Relaxed structures from a DFT study of an adlayer of dmbd on Ru(10-11)

They can include metastable forms and reference structures, such as a clean host or a free molecule. Learned potentials proposed many of the starting structures, and made any amorphous part.

A slab (C30H50Ru96), relaxed in rev-vdW-DF2 with the first 48 atoms held:
176
Lattice="12.7002 0 0 -2.2867 12.4927 0 0 0 25" pbc="T T F"
Ru -0.196 1.928 6
Ru 6.154 1.928 6
Ru 1.54 4.01 6
Ru 7.89 4.01 6
Ru 3.275 6.092 6
Ru 9.625 6.092 6
Ru -1.339 8.174 6
Ru 5.011 8.174 6
Ru 0.396 10.256 6
Ru 6.746 10.256 6
Ru 2.132 12.338 6
Ru 8.482 12.338 6
Ru 2.401 1.528 6.343
Ru 8.751 1.528 6.343
Ru 4.136 3.61 6.343
Ru 10.486 3.61 6.343
Ru -0.478 5.692 6.343
Ru 5.872 5.692 6.343
Ru 1.257 7.774 6.343
Ru 7.607 7.774 6.343
Ru 2.993 9.856 6.343
Ru 9.343 9.856 6.343
Ru -1.622 11.938 6.343
Ru 4.728 11.938 6.343
Ru 4.419 1.61 8.058
Ru 10.769 1.61 8.058
Ru -0.196 3.692 8.058
Ru 6.154 3.692 8.058
Ru 1.54 5.774 8.058
Ru 7.89 5.774 8.058
Ru 3.275 7.856 8.058
Ru 9.625 7.856 8.058
Ru -1.339 9.939 8.058
Ru 5.011 9.939 8.058
Ru 0.396 12.021 8.058
Ru 6.746 12.021 8.058
Ru 0.665 1.21 8.401
Ru 7.015 1.21 8.401
Ru 2.401 3.292 8.401
Ru 8.751 3.292 8.401
Ru 4.136 5.374 8.401
Ru 10.486 5.374 8.401
Ru -0.478 7.456 8.401
Ru 5.872 7.456 8.401
Ru 1.257 9.539 8.401
Ru 7.607 9.539 8.401
Ru 2.993 11.621 8.401
Ru 9.343 11.621 8.401
Ru 2.673 1.312 10.149
Ru 9.027 1.298 10.104
Ru 4.397 3.362 10.124
Ru 10.774 3.373 10.137
Ru -0.216 5.465 10.147
Ru 3.251 9.65 10.136
Ru 6.151 5.471 10.166
Ru 1.507 7.555 10.156
Ru 7.876 7.557 10.151
Ru 9.636 9.626 10.164
Ru -1.359 11.705 10.154
Ru 5.01 11.7 10.156
Ru 5.286 0.905 10.483
Ru 11.613 0.88 10.498
Ru 0.658 3.006 10.503
Ru 7.006 2.987 10.461
Ru 8.742 5.043 10.456
Ru 2.415 5.079 10.467
Ru 10.455 7.148 10.5
Ru 4.118 7.157 10.467
Ru -0.491 9.235 10.491
Ru 5.86 9.221 10.478
Ru 1.221 11.339 10.504
Ru 7.603 11.309 10.507
Ru 7.382 0.925 12.087
Ru 0.98 0.954 12.144
Ru 9.133 2.943 12.099
Ru 10.787 5.078 12.132
Ru 4.45 5.163 12.142
Ru 6.195 7.154 12.134
Ru 9.707 11.314 12.149
Ru 2.747 3.041 12.155
Ru -0.159 7.174 12.154
Ru 1.548 9.305 12.169
Ru 7.937 9.269 12.158
Ru 3.329 11.357 12.152
Ru 5.348 2.67 12.406
Ru 2.428 6.854 12.402
Ru 4.103 8.892 12.368
Ru 9.934 0.507 12.549
Ru 3.622 0.593 12.531
Ru 7.068 4.643 12.469
Ru 0.734 4.728 12.537
Ru 8.754 6.753 12.507
Ru 11.669 2.629 12.572
Ru 10.512 8.85 12.62
Ru 5.888 10.895 12.605
Ru -0.443 11.001 12.602
H -0.866 6.572 13.912
C 4.665 6.119 14.033
H 5.511 6.908 13.993
H 1.205 1.555 14.058
H 2.457 2.979 14.123
C 2.004 4.022 14.14
H 10.615 5.178 14.086
C 9.523 5.511 14.083
C -1.119 7.659 14.133
C 6.806 9.593 14.145
H 3.046 11.342 14.138
C 2.681 12.415 14.098
C 0.091 1.726 14.166
H 5.837 2.61 14.228
H 3.775 6.797 14.189
H 1.749 9.967 14.216
C 6.401 3.631 14.259
H 7.923 9.621 14.258
C 0.673 10.267 14.293
H 5.759 0.6 14.417
H 6.405 8.604 14.374
H 8.921 4.686 14.477
H 8.682 11.39 14.534
C 7.99 12.249 14.533
H 7.389 3.233 14.57
H 2.734 4.715 14.555
C 9.229 6.821 14.634
C 3.663 0.19 14.672
H 12.327 0.879 14.659
C -0.292 3.04 14.654
C 0.66 4.163 14.66
C 10.257 7.866 14.683
H -0.313 8.089 14.723
C 0.371 11.626 14.691
C 6.05 10.657 14.785
H 0.129 9.535 14.88
C 6.613 11.964 14.873
H 10.677 0.581 15.125
H 4.369 9.367 15.21
C 4.928 5.399 15.318
H -1.668 11.271 15.347
H 8.497 1.537 15.357
C 5.778 4.347 15.42
H 7.312 6.181 15.396
H 4.306 2.098 15.469
H 10.496 2.388 15.455
H 1.172 6.087 15.494
H 7.116 0.466 15.678
C 8.209 0.531 15.693
C 3.604 1.291 15.711
C 11.319 3.064 15.712
C 0.507 5.24 15.717
C 8.133 6.853 15.676
C 4.904 10.217 15.667
C -0.756 11.769 15.696
H 2.612 1.75 15.816
H -0.513 5.637 15.804
H 7.719 7.856 15.835
H 1.276 0.317 15.909
H 10.883 4.06 15.852
C 10.179 8.796 15.877
H -1.635 9.428 15.938
H 9.294 9.45 15.872
H 4.171 11.008 15.869
H 3.419 6.623 16.273
C 4.332 6.071 16.539
H 5.299 9.877 16.643
H 8.527 0.423 16.748
H 3.876 0.885 16.705
H 11.733 2.749 16.69
C 6.25 3.805 16.748
H 0.787 4.838 16.709
H 8.53 6.508 16.651
H -0.453 11.306 16.655
H 6.132 2.709 16.798
H 10.133 8.202 16.808
H 7.332 4.001 16.865
H 5.036 6.811 16.964
H 4.072 5.362 17.337
H 5.742 4.246 17.614

A slab (C30H50Ru96), relaxed in rev-vdW-DF2 with the first 48 atoms held:
176
Lattice="12.7002 0 0 -2.2867 12.4927 0 0 0 25" pbc="T T F"
Ru -0.196 1.928 6
Ru 6.154 1.928 6
Ru 1.54 4.01 6
Ru 7.89 4.01 6
Ru 3.275 6.092 6
Ru 9.625 6.092 6
Ru -1.339 8.174 6
Ru 5.011 8.174 6
Ru 0.396 10.256 6
Ru 6.746 10.256 6
Ru 2.132 12.338 6
Ru 8.482 12.338 6
Ru 2.401 1.528 6.343
Ru 8.751 1.528 6.343
Ru 4.136 3.61 6.343
Ru 10.486 3.61 6.343
Ru -0.478 5.692 6.343
Ru 5.872 5.692 6.343
Ru 1.257 7.774 6.343
Ru 7.607 7.774 6.343
Ru 2.993 9.856 6.343
Ru 9.343 9.856 6.343
Ru -1.622 11.938 6.343
Ru 4.728 11.938 6.343
Ru 4.419 1.61 8.058
Ru 10.769 1.61 8.058
Ru -0.196 3.692 8.058
Ru 6.154 3.692 8.058
Ru 1.54 5.774 8.058
Ru 7.89 5.774 8.058
Ru 3.275 7.856 8.058
Ru 9.625 7.856 8.058
Ru -1.339 9.939 8.058
Ru 5.011 9.939 8.058
Ru 0.396 12.021 8.058
Ru 6.746 12.021 8.058
Ru 0.665 1.21 8.401
Ru 7.015 1.21 8.401
Ru 2.401 3.292 8.401
Ru 8.751 3.292 8.401
Ru 4.136 5.374 8.401
Ru 10.486 5.374 8.401
Ru -0.478 7.456 8.401
Ru 5.872 7.456 8.401
Ru 1.257 9.539 8.401
Ru 7.607 9.539 8.401
Ru 2.993 11.621 8.401
Ru 9.343 11.621 8.401
Ru 2.652 1.298 10.143
Ru 9.028 1.306 10.132
Ru 4.398 3.395 10.127
Ru 10.745 3.394 10.108
Ru -0.194 5.48 10.149
Ru 3.249 9.635 10.137
Ru -1.364 11.694 10.093
Ru 4.998 11.683 10.122
Ru 6.138 5.473 10.162
Ru 7.882 7.547 10.177
Ru 1.523 7.552 10.161
Ru 9.619 9.633 10.16
Ru 5.268 0.908 10.472
Ru 11.636 0.913 10.497
Ru 0.631 2.981 10.491
Ru 6.995 2.981 10.482
Ru 2.397 5.057 10.463
Ru 8.733 5.06 10.481
Ru 4.108 7.173 10.496
Ru 10.475 7.161 10.482
Ru -0.5 9.249 10.515
Ru 5.891 9.232 10.486
Ru 1.253 11.319 10.495
Ru 7.619 11.301 10.495
Ru 2.729 3.022 12.097
Ru 9.102 3.031 12.104
Ru 4.439 5.107 12.13
Ru 10.784 5.113 12.098
Ru 3.326 11.338 12.139
Ru 9.717 11.346 12.115
Ru 0.982 0.97 12.244
Ru 7.329 0.999 12.157
Ru -0.162 7.196 12.16
Ru 6.162 7.204 12.155
Ru 1.573 9.297 12.153
Ru 7.971 9.284 12.195
Ru 3.574 0.595 12.388
Ru 9.925 0.582 12.383
Ru 0.684 4.72 12.428
Ru 7.046 4.689 12.441
Ru 5.918 11.001 12.424
Ru 8.747 6.73 12.481
Ru 4.159 8.877 12.55
Ru -0.397 10.995 12.542
Ru 5.287 2.639 12.591
Ru 11.618 2.675 12.569
Ru 2.426 6.757 12.567
Ru 10.538 8.814 12.647
H 0.193 7.593 13.931
H 1.593 9.419 13.98
C 4.596 12.169 13.961
H 4.601 5.558 14.121
H 5.795 7.063 14.123
C -1.957 12.455 14.12
C 3.485 5.7 14.161
C -0.917 7.875 14.22
C 5.291 8.083 14.159
C 8.685 9.446 14.237
C 0.842 10.312 14.177
H 3.558 11.827 14.214
H 9.652 12.25 14.196
C 7.2 1.082 14.263
C 6.288 3.45 14.344
C -0.187 3.738 14.281
H 7.374 3.757 14.276
H 0.914 4.06 14.277
H 9.815 9.155 14.321
C 0.706 1.352 14.351
H 9.62 6.709 14.411
H 8.708 10.528 14.432
H 5.328 11.445 14.423
C 6.071 2.021 14.528
H 1.527 11.126 14.457
C -0.399 2.329 14.582
H 2.996 4.826 14.602
C 8.543 6.497 14.627
H 11.334 6.941 14.584
H 5.984 8.806 14.581
H -1.359 11.696 14.643
C 3.038 6.983 14.673
C 3.941 8.151 14.675
H 9.259 0.633 14.755
H 2.727 0.856 14.931
H -0.805 4.437 14.859
H 8.447 5.451 14.938
H 8.8 2.331 15.023
H 2.369 2.589 15.001
H 5.709 4.102 15.007
C 8.437 1.298 15.095
C 1.945 1.589 15.181
C 0.028 9.918 15.344
C -0.773 8.807 15.36
C 8.025 8.795 15.382
C 7.935 7.431 15.549
H 4.75 0.625 15.567
H 1.282 6.081 15.564
H 4.41 10.031 15.647
C 5.193 1.624 15.698
H 11.057 1.019 15.817
C 11.464 2.039 15.811
C 1.99 6.898 15.764
C 3.721 9.186 15.761
H 2.698 9.583 15.788
H 4.383 2.344 15.868
H 10.638 2.753 15.92
H 1.414 7.824 15.883
H 6.984 10.617 15.904
H 8.247 1.065 16.164
H 1.717 1.499 16.263
C 7.472 9.76 16.401
H 0.857 11.592 16.449
H 10.489 7.614 16.464
H 5.811 1.586 16.616
H 7.111 5.746 16.626
C -1.506 8.437 16.627
C 0.152 10.764 16.591
H 12.108 2.137 16.707
H 2.48 6.687 16.735
C 7.167 6.84 16.712
H 6.134 7.224 16.764
H 3.915 8.734 16.753
H -0.815 11.198 16.902
H 10.631 9.287 17.045
H 8.286 10.187 17.017
H 6.745 9.305 17.086
H -0.79 8.12 17.409
H 0.511 10.163 17.446
H 7.645 7.071 17.679

A slab (C30H50Ru96), relaxed in rev-vdW-DF2 with the first 48 atoms held:
176
Lattice="12.7002 0 0 -2.2867 12.4927 0 0 0 25" pbc="T T F"
Ru -0.196 1.928 6
Ru 6.154 1.928 6
Ru 1.54 4.01 6
Ru 7.89 4.01 6
Ru 3.275 6.092 6
Ru 9.625 6.092 6
Ru -1.339 8.174 6
Ru 5.011 8.174 6
Ru 0.396 10.256 6
Ru 6.746 10.256 6
Ru 2.132 12.338 6
Ru 8.482 12.338 6
Ru 2.401 1.528 6.343
Ru 8.751 1.528 6.343
Ru 4.136 3.61 6.343
Ru 10.486 3.61 6.343
Ru -0.478 5.692 6.343
Ru 5.872 5.692 6.343
Ru 1.257 7.774 6.343
Ru 7.607 7.774 6.343
Ru 2.993 9.856 6.343
Ru 9.343 9.856 6.343
Ru -1.622 11.938 6.343
Ru 4.728 11.938 6.343
Ru 4.419 1.61 8.058
Ru 10.769 1.61 8.058
Ru -0.196 3.692 8.058
Ru 6.154 3.692 8.058
Ru 1.54 5.774 8.058
Ru 7.89 5.774 8.058
Ru 3.275 7.856 8.058
Ru 9.625 7.856 8.058
Ru -1.339 9.939 8.058
Ru 5.011 9.939 8.058
Ru 0.396 12.021 8.058
Ru 6.746 12.021 8.058
Ru 0.665 1.21 8.401
Ru 7.015 1.21 8.401
Ru 2.401 3.292 8.401
Ru 8.751 3.292 8.401
Ru 4.136 5.374 8.401
Ru 10.486 5.374 8.401
Ru -0.478 7.456 8.401
Ru 5.872 7.456 8.401
Ru 1.257 9.539 8.401
Ru 7.607 9.539 8.401
Ru 2.993 11.621 8.401
Ru 9.343 11.621 8.401
Ru 9.03 1.283 10.131
Ru 4.395 3.392 10.117
Ru 1.517 7.556 10.144
Ru 7.886 7.555 10.134
Ru 3.258 9.639 10.127
Ru -1.369 11.711 10.123
Ru 5.002 11.71 10.135
Ru 2.682 1.301 10.15
Ru 10.781 3.374 10.164
Ru 6.155 5.447 10.2
Ru -0.212 5.463 10.152
Ru 9.627 9.633 10.165
Ru 7.006 2.966 10.434
Ru 5.259 0.893 10.466
Ru 11.628 0.902 10.486
Ru 0.667 2.999 10.5
Ru 2.423 5.077 10.517
Ru 8.734 5.06 10.476
Ru 4.115 7.138 10.488
Ru 10.461 7.151 10.502
Ru 5.868 9.197 10.463
Ru -0.494 9.252 10.483
Ru 1.223 11.325 10.498
Ru 7.595 11.315 10.504
Ru 1 0.943 12.1
Ru 7.333 0.93 12.079
Ru 9.104 2.967 12.103
Ru 10.801 5.09 12.139
Ru -0.143 7.196 12.137
Ru 6.227 7.179 12.131
Ru 1.548 9.306 12.14
Ru 7.926 9.267 12.137
Ru 2.689 3.035 12.158
Ru 3.35 11.336 12.157
Ru 9.698 11.356 12.18
Ru 5.254 2.632 12.353
Ru 4.501 5.152 12.379
Ru 2.414 6.868 12.398
Ru 4.107 8.889 12.37
Ru 11.667 2.628 12.505
Ru 7.138 4.621 12.543
Ru 8.801 6.797 12.512
Ru 5.885 10.917 12.537
Ru 9.912 0.521 12.565
Ru 3.633 0.592 12.575
Ru 0.723 4.743 12.573
Ru 10.545 8.881 12.579
Ru -0.437 11.008 12.557
C 6.475 3.137 14.011
C 5.11 6.477 14.014
H -0.76 6.732 13.99
H 6.141 7.014 13.969
H 10.718 5.403 14.11
C 9.634 5.733 14.145
C -0.989 7.832 14.12
H 7.961 9.626 14.097
C 6.837 9.805 14.115
C 2.833 12.384 14.088
H 5.384 2.691 14.15
C 1.882 3.883 14.217
H 9.085 11.173 14.235
H 3.094 11.281 14.16
H 0.035 2.088 14.335
H 1.613 10.067 14.332
C 8.624 12.192 14.289
H 5.983 0.502 14.373
H 7.218 2.408 14.365
H 1.82 2.799 14.412
H 2.877 4.287 14.4
H 4.347 7.161 14.423
C 0.588 10.495 14.366
H 6.313 8.935 14.506
H 9.034 4.929 14.557
C 9.356 7.074 14.625
H -0.155 8.324 14.608
C 3.882 0.299 14.719
C 11.926 2.762 14.705
C 6.511 4.425 14.676
C 5.227 5.201 14.669
C 10.397 8.114 14.66
C 6.368 11.06 14.661
C 0.459 11.902 14.675
C 7.221 12.26 14.656
H 11.579 0.393 14.794
C 0.812 4.674 14.839
H 1.934 6.522 15.028
H -0.058 9.877 14.979
C -0.384 4 15.243
H -1.62 11.72 15.25
H 9.438 1.857 15.261
H 11.145 2.242 15.252
H 1.308 0.869 15.424
H 7.378 6.645 15.373
H 4.695 10.014 15.54
C -0.731 12.296 15.52
C 9.07 0.879 15.59
H 7.976 0.956 15.639
C 1.194 5.928 15.594
C 8.251 7.238 15.642
C 5.311 10.904 15.74
C 3.945 1.316 15.834
H 4.89 1.873 15.807
H 3.119 2.039 15.821
H 0.337 6.585 15.779
H 7.933 8.278 15.752
C 10.32 9.083 15.826
H 9.41 9.701 15.825
H -1.529 9.765 15.85
H 4.633 11.759 15.839
H 8.243 3.853 15.89
C 4.416 5.028 15.938
H 3.516 5.64 15.935
C 7.237 4.275 16.024
H 4.14 3.986 16.15
H 11.261 5.631 16.263
C 11.494 4.563 16.375
H 10.55 4.016 16.491
H 9.431 0.693 16.62
H 6.677 3.543 16.636
H 7.325 5.185 16.621
H 1.621 5.678 16.582
H 8.6 6.903 16.638
H -0.509 12.105 16.589
H 5.802 10.762 16.722
H 3.907 0.793 16.808
H 5.034 5.375 16.787
H 10.324 8.524 16.782
H -0.636 4.463 17.317

A slab (C36H60Ru96), relaxed in rev-vdW-DF2 with the first 48 atoms held:
192
Lattice="12.7002 0 0 -2.2867 12.4927 0 0 0 25" pbc="T T F"
Ru -0.196 1.928 6
Ru 6.154 1.928 6
Ru 1.54 4.01 6
Ru 7.89 4.01 6
Ru 3.275 6.092 6
Ru 9.625 6.092 6
Ru -1.339 8.174 6
Ru 5.011 8.174 6
Ru 0.396 10.256 6
Ru 6.746 10.256 6
Ru 2.132 12.338 6
Ru 8.482 12.338 6
Ru 2.401 1.528 6.343
Ru 8.751 1.528 6.343
Ru 4.136 3.61 6.343
Ru 10.486 3.61 6.343
Ru -0.478 5.692 6.343
Ru 5.872 5.692 6.343
Ru 1.257 7.774 6.343
Ru 7.607 7.774 6.343
Ru 2.993 9.856 6.343
Ru 9.343 9.856 6.343
Ru -1.622 11.938 6.343
Ru 4.728 11.938 6.343
Ru 4.419 1.61 8.058
Ru 10.769 1.61 8.058
Ru -0.196 3.692 8.058
Ru 6.154 3.692 8.058
Ru 1.54 5.774 8.058
Ru 7.89 5.774 8.058
Ru 3.275 7.856 8.058
Ru 9.625 7.856 8.058
Ru -1.339 9.939 8.058
Ru 5.011 9.939 8.058
Ru 0.396 12.021 8.058
Ru 6.746 12.021 8.058
Ru 0.665 1.21 8.401
Ru 7.015 1.21 8.401
Ru 2.401 3.292 8.401
Ru 8.751 3.292 8.401
Ru 4.136 5.374 8.401
Ru 10.486 5.374 8.401
Ru -0.478 7.456 8.401
Ru 5.872 7.456 8.401
Ru 1.257 9.539 8.401
Ru 7.607 9.539 8.401
Ru 2.993 11.621 8.401
Ru 9.343 11.621 8.401
Ru 9.039 1.308 10.141
Ru 4.398 3.393 10.149
Ru -0.226 5.479 10.142
Ru 6.144 5.463 10.143
Ru 1.524 7.561 10.117
Ru 7.866 7.554 10.14
Ru 9.591 9.629 10.136
Ru 4.993 11.712 10.107
Ru 2.67 1.291 10.167
Ru 10.755 3.392 10.164
Ru 3.281 9.622 10.152
Ru -1.334 11.718 10.172
Ru 5.256 0.896 10.487
Ru 11.653 0.919 10.486
Ru 0.683 2.983 10.495
Ru 7.007 2.962 10.47
Ru 2.382 5.079 10.507
Ru 8.716 5.077 10.499
Ru 4.113 7.111 10.494
Ru 10.474 7.166 10.462
Ru 5.854 9.223 10.486
Ru -0.499 9.257 10.488
Ru 1.261 11.315 10.471
Ru 7.579 11.323 10.477
Ru 7.374 0.916 12.118
Ru 9.045 3.03 12.134
Ru 10.773 5.152 12.118
Ru -0.176 7.19 12.107
Ru 6.176 7.185 12.124
Ru 1.567 9.307 12.099
Ru 3.331 11.334 12.098
Ru 9.651 11.367 12.081
Ru 0.968 0.932 12.209
Ru 2.71 3.087 12.191
Ru 4.463 5.097 12.174
Ru 7.902 9.278 12.157
Ru 9.953 0.582 12.398
Ru 5.315 2.605 12.418
Ru 0.655 4.752 12.406
Ru 10.504 8.89 12.399
Ru 3.611 0.569 12.504
Ru 2.422 6.794 12.537
Ru 8.765 6.82 12.55
Ru 4.18 8.878 12.482
Ru 11.647 2.662 12.627
Ru 7.02 4.692 12.581
Ru 5.948 10.963 12.567
Ru -0.476 10.898 12.7
C 1.095 7.992 13.87
H 9.222 3.425 14.01
H 4.244 4.321 14.045
H 1.131 9.135 13.964
H 7.311 0.711 14.084
C 8.095 3.614 14.098
H 10.376 4.965 14.058
C 9.941 6.002 14.148
H 7.984 9.739 14.128
H 5.643 2.262 14.184
C 3.172 3.9 14.185
H 0.044 7.722 14.168
H 10.43 8.996 14.241
C 6.86 9.97 14.246
C 5.129 12.061 14.185
C 0.657 0.961 14.34
C 4.76 1.483 14.26
H 2.539 4.781 14.342
C -1.643 9.992 14.343
H 1.793 11.287 14.347
H 4.072 11.719 14.319
C -0.071 3.816 14.378
H 6.414 8.972 14.41
H 5.31 0.577 14.523
C 11.991 1.453 14.524
H 0.976 3.535 14.501
C 3.713 9.239 14.519
C 0.7 11.315 14.501
H 8.888 11.937 14.533
H 9.926 0.737 14.587
H 7.618 2.748 14.562
H 10.657 6.686 14.609
C 2.106 7.296 14.647
H 10.231 10.684 14.605
H 1.439 1.642 14.705
H -0.314 4.822 14.742
C 7.708 4.876 14.693
C 8.581 6.059 14.651
C 3.451 7.832 14.659
H 2.861 9.906 14.655
C 11.676 2.819 14.811
H 0.478 12.364 14.772
H -1.499 12.458 14.771
C 10.954 0.45 14.921
H 5.485 7.191 14.894
H 4.601 9.596 15.047
H 4.31 5.951 15.329
C 3.962 1.905 15.414
C 3.2 3.035 15.381
C 4.506 7.027 15.367
H 8.924 8.028 15.459
C 6.696 10.767 15.509
C 5.845 11.813 15.477
C -0.826 9.768 15.585
H 5.985 3.976 15.672
H 0.723 6.001 15.716
C 8.327 7.136 15.678
H 7.277 7.446 15.711
C 0.341 10.434 15.666
H 9.778 2.538 15.898
C 10.69 3.149 15.911
H 10.399 4.208 15.92
C 6.78 4.707 15.883
C 1.649 6.566 15.88
H 10.867 0.359 16.02
H 6.309 5.635 16.213
H 7.491 1.201 16.329
H 2.409 5.899 16.291
H 11.186 7.859 16.339
H 1.564 4.038 16.417
H 4.578 7.339 16.428
H 4.768 0.256 16.546
C 2.432 3.408 16.628
H 8.483 10.178 16.558
H 2.292 10.599 16.597
C 7.78 0.189 16.657
C 4.104 1.114 16.688
H 7.368 4.32 16.74
H 8.602 6.783 16.692
H 1.431 7.324 16.656
C -1.387 8.903 16.676
C 7.403 10.294 16.746
H 11.2 2.946 16.873
C 1.257 10.349 16.864
H 10.312 9.248 16.985
H 3.138 0.735 17.06
H 7.033 9.302 17.059
H 2.065 2.514 17.152
H 4.632 12.278 17.218
H 3.073 3.955 17.347
H 1.27 9.339 17.299
H 8.61 0.292 17.372
H 4.532 1.736 17.495
H -0.754 8.891 17.572
H 7.276 10.976 17.598
H 0.952 11.042 17.666

A slab (C36H60Ru96), relaxed in rev-vdW-DF2 with the first 48 atoms held:
192
Lattice="12.7002 0 0 -2.2867 12.4927 0 0 0 25" pbc="T T F"
Ru -0.196 1.928 6
Ru 6.154 1.928 6
Ru 1.54 4.01 6
Ru 7.89 4.01 6
Ru 3.275 6.092 6
Ru 9.625 6.092 6
Ru -1.339 8.174 6
Ru 5.011 8.174 6
Ru 0.396 10.256 6
Ru 6.746 10.256 6
Ru 2.132 12.338 6
Ru 8.482 12.338 6
Ru 2.401 1.528 6.343
Ru 8.751 1.528 6.343
Ru 4.136 3.61 6.343
Ru 10.486 3.61 6.343
Ru -0.478 5.692 6.343
Ru 5.872 5.692 6.343
Ru 1.257 7.774 6.343
Ru 7.607 7.774 6.343
Ru 2.993 9.856 6.343
Ru 9.343 9.856 6.343
Ru -1.622 11.938 6.343
Ru 4.728 11.938 6.343
Ru 4.419 1.61 8.058
Ru 10.769 1.61 8.058
Ru -0.196 3.692 8.058
Ru 6.154 3.692 8.058
Ru 1.54 5.774 8.058
Ru 7.89 5.774 8.058
Ru 3.275 7.856 8.058
Ru 9.625 7.856 8.058
Ru -1.339 9.939 8.058
Ru 5.011 9.939 8.058
Ru 0.396 12.021 8.058
Ru 6.746 12.021 8.058
Ru 0.665 1.21 8.401
Ru 7.015 1.21 8.401
Ru 2.401 3.292 8.401
Ru 8.751 3.292 8.401
Ru 4.136 5.374 8.401
Ru 10.486 5.374 8.401
Ru -0.478 7.456 8.401
Ru 5.872 7.456 8.401
Ru 1.257 9.539 8.401
Ru 7.607 9.539 8.401
Ru 2.993 11.621 8.401
Ru 9.343 11.621 8.401
Ru 2.669 1.297 10.148
Ru 4.396 3.387 10.124
Ru 6.157 5.484 10.131
Ru 7.878 7.542 10.143
Ru 1.512 7.553 10.134
Ru 3.279 9.652 10.123
Ru -1.356 11.712 10.145
Ru 5.002 11.706 10.142
Ru 9.031 1.299 10.156
Ru 10.763 3.379 10.168
Ru -0.219 5.469 10.158
Ru 9.598 9.627 10.15
Ru 5.248 0.893 10.487
Ru 11.618 0.91 10.475
Ru 0.653 3.001 10.492
Ru 7.005 2.992 10.48
Ru 2.364 5.078 10.489
Ru 8.738 5.053 10.468
Ru 4.121 7.153 10.497
Ru 10.462 7.166 10.505
Ru -0.502 9.245 10.473
Ru 5.862 9.213 10.479
Ru 1.243 11.32 10.494
Ru 7.587 11.322 10.505
Ru 0.989 0.947 12.104
Ru 7.348 0.927 12.11
Ru 2.705 3.031 12.119
Ru 4.467 5.115 12.102
Ru 10.793 5.114 12.134
Ru -0.18 7.213 12.139
Ru 6.223 7.169 12.142
Ru 1.59 9.293 12.079
Ru 7.905 9.271 12.147
Ru 9.691 11.331 12.146
Ru 9.091 3.017 12.151
Ru 3.377 11.31 12.15
Ru 5.267 2.617 12.373
Ru 2.396 6.798 12.396
Ru 11.662 2.672 12.482
Ru 8.744 6.787 12.538
Ru -0.442 10.996 12.467
Ru 9.97 0.536 12.564
Ru 3.602 0.562 12.611
Ru 7.013 4.599 12.603
Ru 0.743 4.733 12.59
Ru 4.125 8.78 12.633
Ru 10.519 8.866 12.568
Ru 5.896 10.957 12.557
H 7.274 2.193 14.023
H 10.86 5.576 14.044
C 2.463 8.532 14.046
H 1.495 9.157 13.992
H 4.937 3.173 14.12
C 7.814 3.187 14.121
C 5.393 4.256 14.055
H 4.442 4.879 14.113
C 9.75 5.786 14.119
H -0.552 6.994 14.101
H 1.989 7.457 14.125
H 8.049 9.719 14.102
H 9.366 11.109 14.055
C 8.983 12.19 14.108
H 8.914 2.909 14.181
C 1.864 3.539 14.158
H 4.356 6.696 14.24
C -0.978 8.048 14.171
C 6.951 9.996 14.169
C 2.497 12.01 14.186
H 1.494 2.519 14.284
H 2.928 3.625 14.422
H 5.968 7.411 14.442
C 4.886 7.656 14.36
H 2.261 10.958 14.362
H 3.555 12.242 14.35
H 12.047 0.335 14.53
H -0.397 2.224 14.607
C 11.717 3.169 14.597
H 9.227 4.958 14.588
C 9.405 7.093 14.631
H -0.252 8.71 14.641
C 6.65 11.335 14.627
C -0.335 11.419 14.56
C 10.378 8.192 14.697
H 6.384 9.213 14.653
C 7.677 12.376 14.699
H 0.288 10.54 14.808
C 3.921 0.459 14.884
C 1.081 4.551 14.865
C 2.553 0.162 15.043
H 10.724 3.038 15.026
H -1.345 11.292 14.957
C -0.274 4.29 15.156
C 6.131 4.397 15.345
H 2.795 5.795 15.272
C 7.366 3.825 15.39
H 7.533 6.378 15.421
C 3.045 8.767 15.409
H 4.713 10.749 15.392
H 5.605 1.688 15.467
C 4.32 8.328 15.567
C 5.514 11.463 15.617
H 5.091 12.477 15.623
C 1.83 5.537 15.725
C 8.305 7.114 15.664
H 7.842 8.103 15.745
C 4.585 1.458 15.801
C 9.897 0.758 15.932
H 0.673 0.873 15.883
H 4.032 2.401 15.904
H 1.279 6.471 15.897
C 10.225 9.129 15.884
H 9.309 9.741 15.859
H 8.983 1.36 15.977
H 10.762 1.42 16.01
H -1.619 9.803 15.973
C 1.753 0.916 16.078
H -0.833 6.183 16.127
H 2.041 1.963 16.219
C -0.923 5.094 16.258
H 4.593 5.57 16.306
H 10.715 4.856 16.366
H 9.178 3.466 16.527
H 1.166 8.82 16.471
C 2.174 9.268 16.527
H 2.029 10.363 16.483
C 5.439 4.926 16.568
H 5.875 11.258 16.643
C 8.117 3.688 16.686
H 2.033 5.09 16.719
H 8.712 6.865 16.665
H 9.901 0.115 16.832
H 4.662 1.017 16.815
H 6.113 8.248 16.782
H 10.183 8.539 16.818
C 5.029 8.36 16.896
H 1.912 0.4 17.047
H 5.047 4.1 17.191
H -0.422 4.85 17.213
H 6.123 5.507 17.206
H 7.704 2.864 17.299
H 8.046 4.601 17.295
H 4.841 9.299 17.435
H 2.589 9.027 17.515
H 4.688 7.538 17.55
